Relaxed structures from a DFT study of interstitial H in amorphous In-Ga-Zn oxide (In:Ga:Zn = 1:2:1)

They can include metastable forms and reference structures, such as a clean host or a free molecule. Learned potentials proposed many of the starting structures, and made any amorphous part.

A periodic cell (Ga36HIn18O99Zn18, charge +1), relaxed in r2SCAN:
172
Lattice="12.8828 0 0 0 12.8828 0 0 0 12.8828" pbc="T T T"
O 11.251 0.123 0.039
O 5.818 3.775 0.062
O 3.713 5.653 0.275
O 3.286 2.673 0.583
Ga 1.155 9.242 0.592
O 12.721 5.241 0.795
O 9.382 6.889 0.826
Ga 4.615 7.263 0.818
Zn 4.763 1.386 0.958
In 1.732 6.348 0.978
O 6.393 6.662 1.075
O 10.257 10.147 1.14
In 8.193 10.49 1.081
In 10.991 8.181 1.226
O 8.666 1.882 1.319
Ga 9.231 3.691 1.314
Ga 2.309 12.01 1.422
Zn 12.184 1.044 1.545
Ga 6.206 4.798 1.517
O 2.398 10.202 1.504
Ga 5.301 11.291 1.648
O 0.273 8.084 1.739
O 6.977 12.078 1.762
O 3.998 12.58 1.914
O 3.218 7.544 1.974
O 1.008 0.121 2.208
O 7.89 4.649 2.159
Zn 8.166 6.912 2.33
Zn 3.271 3.783 2.375
O 5.28 9.632 2.397
Ga 7.549 0.915 2.507
O 5.888 1.699 2.504
O 10.628 3.847 2.499
Ga 12.491 4.405 2.477
O 1.733 4.952 2.603
O 12.857 2.602 2.802
O 8.034 9.032 2.751
O 4.945 4.754 2.859
Zn 3.408 9.21 2.892
O 11.109 0.454 3.231
O 11.093 8.053 3.348
Ga 1.381 1.589 3.405
Ga 12.865 8.574 3.533
O 3.028 2.303 3.587
Ga 6.423 9.059 3.823
Zn 12.56 11.994 3.803
O 0.525 10.278 3.92
Zn 4.698 1.414 4.009
In 10.645 2.351 4.042
O 12.341 5.42 4.034
O 8.852 6.42 4.022
O 10.72 10.835 4.032
O 8.097 12.867 4.015
O 8.534 2.617 4.233
Zn 8.269 4.486 4.222
O 5.299 7.613 4.314
Ga 5.167 5.762 4.383
In 9.583 9.169 4.404
In 1.501 5.735 4.528
Ga 9.816 12.319 4.453
Zn 10.734 6.212 4.636
O 1.163 7.768 4.725
O 0.79 0.63 4.835
O 3.321 9.738 4.771
O 5.973 10.601 4.867
O 6.67 5.214 5.339
O 3.884 12.832 5.324
O 3.53 5.834 5.35
O 7.688 8.763 5.38
Ga 4.338 11.06 5.591
O 5.643 2.072 5.682
O 10.002 0.764 5.755
In 7.809 1.249 5.753
O 1.47 4.049 5.774
In 1.341 9.729 5.794
O 11.402 2.946 5.894
In 3.815 7.913 5.904
O 10.258 7.786 5.97
Ga 2.067 0.382 6.11
O 9.454 5.005 6.091
In 8.221 6.758 6.057
O 9.028 11.123 6.083
Ga 7.26 10.662 6.182
Zn 6.478 3.7 6.609
Ga 0.045 3.53 6.749
O 1.485 11.648 6.681
O 6.549 12.549 6.757
Ga 4.903 0.821 6.888
In 3.186 3.732 6.858
Ga 11.319 1.204 7.032
O 12.531 9.506 7.037
O 3.093 1.607 7.111
O 2.619 8.892 7.272
O 0.277 1.743 7.399
O 7.829 2.587 7.405
Ga 10.121 3.945 7.408
H 5.32 6.427 7.372
O 5.274 7.405 7.358
Ga 11.04 8.537 7.428
O 4.348 11.024 7.437
O 4.958 4.458 7.533
O 11.377 12.313 7.66
O 11.944 4.711 7.79
Ga 9.748 11.431 7.768
O 6.97 9.959 7.865
O 10.388 2.258 8.235
O 7.845 6.926 8.15
In 0.105 11.18 8.222
Ga 6.61 8.278 8.38
O 10.12 9.767 8.506
O 1.98 3.873 8.602
Ga 3.205 10.126 8.687
O 5.217 0.807 8.792
In 5.988 11.649 8.768
O 11.131 7.37 8.883
O 8.695 12.445 8.903
O 9.462 4.52 9.122
In 8.605 1.643 9.159
Ga 12.039 5.834 9.226
In 1.138 1.899 9.261
Zn 5.205 4.818 9.341
O 1.883 11.294 9.302
Ga 8.325 5.853 9.586
O 0.881 6.443 9.68
Ga 2.213 5.165 9.866
O 2.85 8.643 9.893
O 3.849 5.992 10.04
O 5.952 8.298 10.069
O 0.029 9.504 10.131
O 4.45 10.746 10.09
O 12.846 0.095 10.227
Ga 4.454 1.53 10.283
O 6.857 4.974 10.309
O 12.472 2.805 10.366
In 10.866 8.842 10.407
O 2.645 1.422 10.533
Ga 1.191 8.119 10.455
O 6.936 11.166 10.55
Zn 10.39 3.552 10.566
Ga 4.247 7.698 10.569
Zn 8.838 11.455 10.627
O 4.737 3.344 10.679
O 7.396 1.9 10.844
O 11.524 5.222 10.91
O 10.105 1.671 11.01
O 8.906 6.852 11.005
O 10.521 10.736 11.126
In 0.898 11.362 11.111
Ga 6.624 3.441 11.32
Ga 11.889 1.193 11.354
O 2.055 4.343 11.515
Ga 5.968 9.742 11.463
Zn 3.921 11.847 11.568
O 5.007 0.728 11.899
In 0.058 4.002 12.043
Zn 6.666 12.596 11.995
Ga 10.254 6.085 12.122
O 11.333 7.686 12.1
O 4.687 8.339 12.228
Ga 3.831 4.04 12.275
O 1.561 7.889 12.279
Zn 2.026 1.518 12.404
O 9.686 4.285 12.503
Zn 7.742 7.386 12.512
O 7.476 9.242 12.48
O 8.49 12.159 12.481
O 2.258 12.368 12.452
Zn 9.283 1.004 12.623
O 5.309 11.053 12.698
O 0.156 1.991 12.78
O 0.026 10.576 12.849
Ga 11.11 11.183 12.801

A periodic cell (Ga36HIn18O99Zn18, charge +1), relaxed in HSE06:
172
Lattice="12.8828 0 0 0 12.8828 0 0 0 12.8828" pbc="T T T"
O 5.812 3.794 0.04
O 11.239 0.128 0.06
O 3.688 5.638 0.278
O 3.279 2.666 0.577
Ga 1.136 9.247 0.588
O 12.753 5.232 0.816
O 9.378 6.899 0.829
Ga 4.606 7.237 0.796
Zn 4.739 1.371 0.945
In 1.731 6.357 1.001
O 6.381 6.65 1.068
O 10.249 10.153 1.132
In 8.194 10.476 1.064
In 10.975 8.193 1.216
O 8.67 1.871 1.335
Ga 9.243 3.678 1.33
Ga 2.301 12 1.399
Ga 6.215 4.794 1.505
O 2.372 10.198 1.51
Zn 12.19 1.057 1.561
Ga 5.31 11.287 1.631
O 0.249 8.101 1.733
O 6.996 12.031 1.791
O 3.994 12.56 1.872
O 3.227 7.544 1.959
O 1.02 0.121 2.201
O 7.895 4.642 2.151
Zn 8.183 6.912 2.341
Zn 3.277 3.8 2.382
O 5.283 9.651 2.41
Ga 7.543 0.876 2.484
O 5.893 1.666 2.474
O 10.646 3.811 2.506
Ga 12.5 4.4 2.493
O 1.751 4.975 2.626
O 8.032 9.023 2.745
O 0.013 2.607 2.789
O 4.969 4.755 2.859
Zn 3.419 9.21 2.875
O 11.126 0.471 3.268
O 11.077 8.063 3.329
Ga 1.401 1.586 3.391
Ga 12.841 8.585 3.524
O 3.046 2.298 3.572
Ga 6.437 9.069 3.821
Zn 12.574 12.007 3.819
O 0.502 10.276 3.941
O 8.112 0.026 4.022
Zn 4.722 1.433 4.002
O 12.347 5.42 4.038
O 8.86 6.413 4.036
O 10.687 10.841 4.028
In 10.634 2.354 4.068
Zn 8.249 4.503 4.222
O 8.56 2.655 4.298
O 5.335 7.622 4.322
Ga 5.174 5.777 4.377
In 9.588 9.165 4.392
In 1.502 5.754 4.536
Ga 9.816 12.33 4.47
Zn 10.743 6.201 4.673
O 1.122 7.77 4.714
O 0.831 0.636 4.83
O 3.333 9.717 4.769
O 5.995 10.589 4.884
O 6.668 5.226 5.35
O 3.532 5.882 5.316
O 3.921 12.805 5.312
O 7.722 8.77 5.38
Ga 4.354 11.035 5.587
O 5.673 2.051 5.663
O 10.006 0.773 5.771
In 7.823 1.261 5.765
O 1.475 4.103 5.816
In 1.353 9.695 5.781
O 11.415 2.961 5.897
In 3.84 7.915 5.904
O 10.277 7.808 5.972
Ga 2.131 0.35 6.062
O 9.481 5.041 6.126
In 8.242 6.771 6.06
O 9.032 11.155 6.103
Ga 7.279 10.663 6.195
Zn 6.46 3.694 6.6
O 1.527 11.629 6.637
Ga 0.045 3.549 6.758
O 6.549 12.54 6.774
Ga 4.933 0.816 6.874
In 3.159 3.697 6.891
Ga 11.316 1.236 7.042
O 12.552 9.515 7.04
O 3.12 1.596 7.059
O 2.619 8.867 7.257
O 0.261 1.781 7.429
O 7.769 2.55 7.434
Ga 10.149 3.984 7.437
H 5.332 6.432 7.359
O 5.279 7.403 7.363
Ga 11.057 8.554 7.43
O 4.348 10.97 7.427
O 4.925 4.437 7.514
O 11.402 12.338 7.651
O 11.955 4.727 7.813
Ga 9.773 11.453 7.774
O 6.974 9.955 7.866
O 7.845 6.924 8.147
O 10.361 2.282 8.225
In 0.133 11.213 8.15
Ga 6.618 8.277 8.377
O 10.154 9.792 8.505
O 1.975 3.858 8.627
Ga 3.184 10.106 8.677
O 5.176 0.776 8.785
In 5.944 11.622 8.755
O 11.149 7.396 8.892
O 8.747 12.465 8.919
O 9.475 4.537 9.139
In 8.599 1.646 9.16
Ga 12.033 5.852 9.249
In 1.083 1.921 9.294
Zn 5.168 4.799 9.325
O 1.855 11.277 9.28
Ga 8.301 5.839 9.582
O 0.881 6.439 9.697
Ga 2.203 5.161 9.878
O 2.849 8.624 9.882
O 3.839 5.985 10.047
O 5.949 8.3 10.057
O 4.425 10.735 10.078
O 0.054 9.494 10.166
O 12.836 0.122 10.255
Ga 4.416 1.517 10.265
O 6.839 4.925 10.255
O 12.441 2.827 10.395
In 10.91 8.874 10.402
O 2.613 1.421 10.515
Ga 1.203 8.108 10.474
O 6.923 11.159 10.518
Zn 10.38 3.567 10.598
Ga 4.252 7.694 10.553
Zn 8.833 11.459 10.624
O 4.712 3.325 10.674
O 7.388 1.894 10.835
O 11.528 5.244 10.931
O 10.094 1.678 11.024
O 8.854 6.799 11.026
O 10.514 10.737 11.141
In 0.872 11.368 11.085
Ga 6.591 3.423 11.297
Ga 11.87 1.205 11.381
O 2.04 4.326 11.513
Ga 5.975 9.736 11.452
Zn 3.917 11.83 11.57
O 4.984 0.718 11.873
Zn 6.652 12.599 11.931
In 0.051 4.012 12.061
Ga 10.232 6.092 12.121
O 11.289 7.704 12.094
O 4.699 8.315 12.213
Ga 3.814 4.03 12.274
O 1.558 7.887 12.296
Zn 2.011 1.51 12.393
O 2.243 12.347 12.431
O 9.72 4.285 12.533
Zn 7.724 7.383 12.523
O 7.474 9.241 12.472
O 8.458 12.159 12.473
Zn 9.275 0.991 12.631
O 5.321 11.045 12.684
O 0.145 1.999 12.78
O 0.024 10.586 12.835
Ga 11.113 11.19 12.806

A periodic cell (Ga36HIn18O99Zn18, charge -1), relaxed in r2SCAN:
172
Lattice="12.8828 0 0 0 12.8828 0 0 0 12.8828" pbc="T T T"
O 11.328 0.135 0.07
O 3.611 5.655 0.325
O 3.341 2.769 0.441
Ga 1.137 9.26 0.653
O 12.754 5.215 0.755
O 9.355 6.893 0.846
Zn 4.736 1.426 0.883
Ga 4.568 7.245 0.87
In 1.688 6.376 1.038
O 6.375 6.711 1.113
In 8.19 10.511 1.112
In 10.95 8.203 1.238
O 10.242 10.185 1.163
O 8.613 1.904 1.253
Ga 9.235 3.686 1.316
Ga 6.209 4.816 1.422
Ga 2.299 12.017 1.433
Zn 12.203 1.076 1.549
O 2.388 10.207 1.573
Ga 5.251 11.263 1.671
O 6.927 12.066 1.733
O 0.235 8.087 1.775
O 3.99 12.599 1.906
O 3.193 7.539 2.048
O 7.867 4.632 2.128
O 1 0.112 2.234
Zn 3.276 3.817 2.234
Zn 8.134 6.938 2.349
Ga 7.542 0.913 2.439
O 5.883 1.703 2.422
Ga 12.504 4.408 2.449
O 5.242 9.62 2.449
O 10.642 3.835 2.485
O 1.715 4.938 2.627
O 12.858 2.608 2.838
O 4.96 4.763 2.794
O 8.021 9.063 2.784
Zn 3.376 9.183 2.988
O 11.157 0.485 3.251
Ga 1.399 1.603 3.417
O 3.058 2.295 3.443
O 11.03 8.077 3.353
Ga 12.808 8.547 3.579
Zn 12.638 11.978 3.826
Zn 4.682 1.371 3.942
Ga 6.41 9.044 3.864
O 8.143 12.863 3.93
O 12.311 5.45 3.983
O 8.804 6.4 4.028
O 0.545 10.227 3.971
O 10.756 10.848 4.045
In 10.729 2.401 4.089
O 8.603 2.618 4.217
Zn 8.234 4.466 4.192
Ga 5.161 5.719 4.361
O 5.356 7.569 4.411
Ga 9.882 12.37 4.369
In 9.572 9.214 4.46
In 1.477 5.687 4.57
Zn 10.7 6.181 4.668
O 0.831 0.605 4.828
O 1.06 7.704 4.774
O 3.358 9.596 4.876
O 5.968 10.593 4.885
O 6.654 5.141 5.337
O 3.543 5.787 5.342
O 3.879 12.761 5.299
O 7.682 8.761 5.405
O 5.708 1.964 5.567
Ga 4.319 10.997 5.623
O 10.023 0.754 5.737
In 7.829 1.211 5.692
O 1.45 3.961 5.74
In 1.382 9.602 5.836
O 11.492 2.956 5.961
O 10.254 7.79 5.97
Ga 2.073 0.336 6.134
O 9.483 5.019 6.079
In 8.171 6.74 6.061
O 9.026 11.098 6.083
In 3.965 7.763 6.155
Ga 7.248 10.665 6.21
Zn 6.448 3.617 6.587
O 1.495 11.576 6.657
Ga 4.921 0.815 6.847
O 6.566 12.517 6.751
In 3.126 3.749 6.92
Ga 11.333 1.181 7.023
Ga 0.169 3.478 6.961
O 3.129 1.567 7.059
O 12.54 9.445 7.068
O 7.849 2.53 7.336
O 0.288 1.576 7.401
Ga 10.203 3.957 7.375
Ga 11.013 8.516 7.449
O 2.631 8.81 7.354
O 4.348 10.954 7.466
O 5.329 7.213 7.619
O 4.953 4.003 7.665
O 11.363 12.282 7.66
O 11.958 4.758 7.789
Ga 9.727 11.422 7.773
O 6.983 9.965 7.9
H 2.896 5.699 8.049
O 8.03 7.094 8.146
O 10.412 2.259 8.216
In 0.104 11.154 8.192
Ga 6.609 8.273 8.414
O 1.622 3.67 8.495
O 10.142 9.779 8.53
Ga 3.207 10.071 8.733
O 5.234 0.763 8.767
Zn 5.197 5.541 8.754
In 5.977 11.632 8.786
O 11.101 7.373 8.921
O 8.687 12.455 8.91
In 8.605 1.673 9.101
O 9.497 4.523 9.091
Ga 12.044 5.852 9.246
In 1.056 1.762 9.322
O 1.861 11.25 9.311
Ga 2.3 5.206 9.528
Ga 8.369 5.886 9.507
O 0.87 6.441 9.721
O 6.763 5.086 9.897
O 2.887 8.584 9.955
O 5.989 8.304 10.146
O 4.437 10.733 10.111
Ga 4.444 1.531 10.23
O 0.049 9.474 10.182
O 12.793 0.065 10.279
O 3.983 5.884 10.317
O 12.401 2.756 10.391
In 10.887 8.865 10.428
O 2.646 1.285 10.503
Zn 10.412 3.539 10.538
Ga 1.215 8.083 10.508
O 4.679 3.307 10.559
O 6.929 11.152 10.579
Ga 4.287 7.644 10.656
Zn 8.831 11.513 10.655
O 7.488 2.143 10.825
O 11.525 5.225 10.916
O 10.08 1.643 10.956
Ga 6.478 3.648 10.994
O 8.851 6.767 11.046
In 0.874 11.339 11.131
O 2.077 4.323 11.226
O 10.493 10.742 11.168
Ga 11.841 1.183 11.431
Ga 5.959 9.728 11.491
Zn 3.885 11.868 11.548
O 5.022 0.706 11.859
In 0.152 4.035 11.947
Ga 3.82 4.207 12.038
Ga 10.24 6.059 12.135
O 11.291 7.685 12.12
Zn 6.595 12.484 12.085
Zn 8.829 1.292 12.339
O 1.551 7.914 12.341
O 4.682 8.343 12.301
Zn 2.065 1.556 12.373
O 9.729 4.263 12.518
Zn 7.72 7.396 12.521
O 7.477 9.262 12.521
O 8.472 12.261 12.481
O 2.236 12.357 12.469
O 5.83 4.056 12.703
O 5.245 11.024 12.718
O 0.21 2.04 12.787
Ga 11.096 11.232 12.83
O 0.003 10.564 12.881

A periodic cell (Ga36HIn18O99Zn18, charge -1), relaxed in HSE06:
172
Lattice="12.8828 0 0 0 12.8828 0 0 0 12.8828" pbc="T T T"
O 11.315 0.135 0.088
O 3.602 5.637 0.329
O 3.332 2.757 0.439
Ga 1.121 9.258 0.648
O 12.789 5.202 0.77
O 9.354 6.9 0.85
Ga 4.565 7.221 0.849
Zn 4.716 1.409 0.872
In 1.694 6.377 1.053
O 6.369 6.7 1.11
In 8.191 10.494 1.102
In 10.939 8.21 1.231
O 10.233 10.184 1.153
O 8.616 1.897 1.262
Ga 9.247 3.677 1.33
Ga 6.218 4.813 1.417
Ga 2.29 12.003 1.406
Zn 12.206 1.08 1.56
O 2.363 10.201 1.577
Ga 5.259 11.259 1.655
O 0.217 8.096 1.77
O 6.946 12.024 1.759
O 3.985 12.578 1.858
O 3.205 7.535 2.03
O 7.874 4.625 2.124
O 1.012 0.109 2.225
Zn 3.284 3.829 2.241
Ga 7.54 0.878 2.414
O 5.89 1.67 2.396
Zn 8.15 6.942 2.359
O 10.661 3.803 2.487
Ga 12.517 4.403 2.46
O 5.246 9.64 2.464
O 1.73 4.956 2.646
O 0.006 2.61 2.829
O 4.981 4.764 2.798
O 8.017 9.053 2.779
Zn 3.389 9.179 2.971
O 11.176 0.498 3.288
O 11.021 8.086 3.338
Ga 1.417 1.598 3.399
O 3.073 2.287 3.427
Ga 12.793 8.551 3.572
Zn 12.655 11.99 3.835
O 8.157 0.02 3.935
Zn 4.709 1.399 3.938
Ga 6.421 9.051 3.867
O 12.318 5.445 3.986
O 8.816 6.398 4.04
O 0.521 10.224 3.99
O 10.72 10.851 4.038
In 10.728 2.408 4.109
Zn 8.221 4.482 4.192
O 8.634 2.654 4.274
Ga 5.167 5.735 4.36
O 5.383 7.578 4.419
Ga 9.883 12.382 4.384
In 9.578 9.209 4.452
In 1.48 5.696 4.578
Zn 10.712 6.178 4.693
O 0.873 0.612 4.821
O 1.032 7.701 4.766
O 3.365 9.582 4.871
O 5.986 10.581 4.903
O 6.655 5.153 5.342
O 3.542 5.83 5.314
O 3.914 12.738 5.281
O 7.712 8.765 5.404
O 5.73 1.953 5.556
Ga 4.332 10.974 5.619
In 7.845 1.227 5.697
O 10.023 0.76 5.752
O 1.456 4.001 5.777
In 1.39 9.576 5.824
O 11.493 2.973 5.965
O 10.276 7.813 5.974
Ga 2.147 0.305 6.076
O 9.501 5.054 6.111
In 8.194 6.754 6.064
In 3.973 7.762 6.15
O 9.028 11.121 6.105
Ga 7.262 10.674 6.223
Zn 6.44 3.617 6.58
O 1.532 11.565 6.61
Ga 4.952 0.812 6.841
O 6.563 12.515 6.764
Ga 11.32 1.212 7.036
O 3.154 1.556 7.013
Ga 0.163 3.488 6.969
In 3.106 3.715 6.956
O 12.558 9.463 7.071
O 2.631 8.796 7.338
O 0.258 1.608 7.43
O 7.799 2.496 7.36
Ga 10.218 3.991 7.399
Ga 11.032 8.536 7.453
O 4.336 10.929 7.456
O 4.936 4.009 7.64
O 5.314 7.226 7.623
O 11.374 12.305 7.658
O 11.967 4.766 7.813
Ga 9.743 11.438 7.783
O 6.968 9.962 7.896
H 2.893 5.672 8.051
O 8.014 7.087 8.142
In 0.128 11.201 8.113
O 10.382 2.283 8.211
Ga 6.604 8.272 8.407
O 1.623 3.658 8.516
O 10.166 9.797 8.532
Zn 5.174 5.54 8.741
Ga 3.181 10.059 8.721
O 5.205 0.742 8.765
In 5.931 11.608 8.775
O 11.124 7.398 8.926
O 8.726 12.472 8.926
In 8.597 1.674 9.105
O 9.502 4.544 9.104
In 1.014 1.778 9.343
Ga 12.044 5.868 9.264
O 1.822 11.234 9.285
Ga 2.296 5.198 9.543
Ga 8.344 5.88 9.507
O 0.875 6.436 9.733
O 6.748 5.064 9.873
O 2.882 8.578 9.95
O 5.983 8.308 10.135
O 4.405 10.734 10.092
Ga 4.417 1.522 10.219
O 0.069 9.455 10.229
O 12.784 0.085 10.307
O 3.974 5.889 10.312
O 12.385 2.773 10.414
In 10.922 8.888 10.427
O 2.62 1.291 10.486
Ga 1.227 8.068 10.528
O 6.914 11.134 10.547
O 4.666 3.291 10.569
Zn 10.405 3.554 10.557
Ga 4.286 7.646 10.641
Zn 8.824 11.513 10.654
O 7.488 2.154 10.819
O 11.529 5.241 10.932
O 10.078 1.656 10.969
Ga 6.46 3.644 10.986
O 8.813 6.725 11.061
In 0.845 11.336 11.104
O 2.068 4.32 11.238
O 10.483 10.736 11.184
Ga 11.828 1.194 11.455
Ga 5.972 9.712 11.485
Zn 3.879 11.849 11.549
O 5.002 0.692 11.837
In 0.149 4.041 11.958
Ga 3.807 4.187 12.049
Zn 6.574 12.469 12.028
Ga 10.222 6.064 12.133
O 11.253 7.697 12.117
Zn 8.818 1.294 12.339
O 4.696 8.321 12.289
Zn 2.05 1.546 12.359
O 1.553 7.904 12.36
O 2.218 12.331 12.444
O 9.75 4.267 12.542
Zn 7.71 7.388 12.532
O 7.482 9.259 12.516
O 8.434 12.269 12.468
O 5.829 4.06 12.698
O 5.257 11.009 12.705
O 0.202 2.043 12.785
Ga 11.1 11.234 12.833
O 0.002 10.569 12.872

A periodic cell (Ga36HIn18O99Zn18, charge -1), relaxed in r2SCAN:
172
Lattice="12.8828 0 0 0 12.8828 0 0 0 12.8828" pbc="T T T"
O 11.325 0.075 0.068
O 3.646 5.618 0.367
O 3.319 2.645 0.617
Ga 1.164 9.235 0.601
O 12.71 5.25 0.912
O 9.353 6.802 0.873
Ga 4.586 7.206 0.893
Zn 4.807 1.344 0.967
In 1.686 6.314 1.03
O 6.378 6.658 1.179
In 10.953 8.097 1.215
O 10.31 10.104 1.178
In 8.256 10.511 1.196
O 8.817 1.952 1.425
Ga 9.338 3.791 1.397
Ga 2.312 12.017 1.41
Zn 12.237 1.028 1.512
Ga 6.194 4.782 1.508
O 2.379 10.204 1.551
Ga 5.221 11.174 1.614
O 6.849 12.02 1.576
O 0.232 8.104 1.731
O 4.011 12.558 1.873
O 3.17 7.513 2.019
O 1.03 0.141 2.222
O 7.856 4.562 2.196
Zn 8.078 6.965 2.329
Zn 3.237 3.8 2.391
O 5.206 9.557 2.445
O 5.89 1.731 2.539
Ga 12.497 4.446 2.602
O 1.7 4.96 2.733
Ga 7.663 1.32 2.754
O 12.786 2.596 2.812
O 10.573 3.978 2.768
O 7.999 9.076 2.817
O 4.926 4.745 2.867
Zn 3.317 9.153 2.955
O 11.081 0.392 3.217
O 11.057 8.005 3.349
Ga 1.349 1.612 3.425
Ga 12.803 8.611 3.516
O 2.992 2.326 3.611
Zn 12.565 11.994 3.835
Ga 6.378 9.067 3.863
O 0.516 10.288 3.931
O 8.075 12.788 3.934
Zn 4.614 1.279 3.974
In 10.655 2.283 4.026
O 8.739 6.5 4.027
O 10.683 10.765 4.069
O 8.413 2.496 4.17
Zn 8.213 4.463 4.206
O 12.332 5.415 4.189
Ga 5.11 5.725 4.416
O 5.38 7.564 4.423
In 9.53 9.104 4.414
Ga 9.796 12.267 4.424
Zn 10.648 6.175 4.619
In 1.483 5.767 4.679
O 1.125 7.805 4.665
O 0.655 0.687 4.843
O 3.344 9.592 4.832
O 3.552 12.69 4.843
O 5.937 10.635 4.873
O 6.601 5.091 5.343
O 3.511 5.888 5.424
O 7.625 8.796 5.442
Ga 4.242 11.098 5.428
O 9.987 0.719 5.734
O 5.584 1.749 5.727
In 7.758 1.057 5.783
O 1.419 3.949 5.779
In 1.364 9.624 5.81
O 11.238 2.94 5.913
O 9.345 4.97 5.941
Ga 2.04 0.238 5.962
O 10.18 7.756 5.965
In 8.084 6.744 6.057
In 4.026 7.878 6.128
O 8.99 11.108 6.147
Ga 7.208 10.636 6.228
Zn 6.336 3.498 6.522
O 1.336 11.58 6.578
Ga 12.809 3.496 6.712
In 3.074 3.506 6.911
H 0.604 6.746 6.925
O 6.663 12.469 6.855
Ga 11.298 1.143 7.049
O 12.499 9.481 7.013
Ga 4.818 0.573 7.067
O 3.026 1.379 7.081
O 7.957 2.623 7.214
Ga 9.599 3.653 7.173
O 4.213 11.564 7.23
O 2.819 9.073 7.348
O 0.197 1.738 7.415
Ga 10.947 8.579 7.382
O 4.872 4.032 7.582
O 5.365 7.223 7.572
O 11.306 12.286 7.738
Ga 9.667 11.433 7.839
O 12.082 4.652 7.916
O 6.785 9.985 7.902
O 10.376 2.225 8.242
Ga 12.737 6.335 8.247
O 8.041 7.106 8.155
In 0.07 11.142 8.203
Ga 6.614 8.274 8.438
O 10.075 9.759 8.539
Ga 3.284 10.38 8.65
O 1.989 3.786 8.689
Zn 5.18 5.55 8.663
O 11.304 7.388 8.76
O 5.341 0.864 8.861
O 9.323 4.404 8.922
In 6.29 11.789 8.941
O 8.602 12.464 8.996
O 1.855 11.412 9.237
In 1.183 1.795 9.256
In 8.719 1.755 9.408
Zn 11.159 3.942 9.535
Ga 8.345 5.824 9.475
O 1.081 6.513 9.65
O 6.667 5.187 9.914
O 4.52 11.036 9.878
Ga 2.255 5.085 9.953
O 3.852 6.034 10.031
O 2.96 8.877 10.027
O 0.127 9.509 10.102
O 12.835 0.087 10.231
O 5.988 8.357 10.152
O 12.496 2.729 10.326
Ga 4.565 1.579 10.357
In 11.008 8.786 10.359
O 2.724 1.329 10.532
Ga 1.335 8.154 10.47
Ga 4.264 7.727 10.593
O 7.238 2.205 10.704
O 4.567 3.399 10.685
Zn 8.919 11.492 10.745
O 7.015 11.096 10.763
O 11.644 5.281 10.861
O 10.037 1.454 11.045
Ga 6.401 3.756 11.026
O 8.867 6.595 11.046
O 10.586 10.67 11.125
In 0.93 11.383 11.096
Ga 11.836 1.2 11.323
Zn 3.949 11.908 11.491
O 1.964 4.335 11.61
Ga 6.072 9.632 11.619
O 5.118 0.685 11.951
Ga 10.356 5.948 12.027
In 12.745 4.023 12.08
O 11.259 7.672 12.089
Ga 3.791 4.041 12.302
O 1.58 7.877 12.305
O 4.746 8.223 12.287
Zn 6.695 12.439 12.339
Zn 2.024 1.566 12.369
O 2.275 12.372 12.445
Zn 7.835 7.316 12.527
O 8.639 12.126 12.599
O 10.1 4.219 12.721
O 7.526 9.161 12.66
O 5.125 10.887 12.662
Zn 9.383 0.997 12.777
O 0.144 2.006 12.755
O 5.829 3.978 12.809
O 0.063 10.563 12.822
Ga 11.135 11.14 12.811
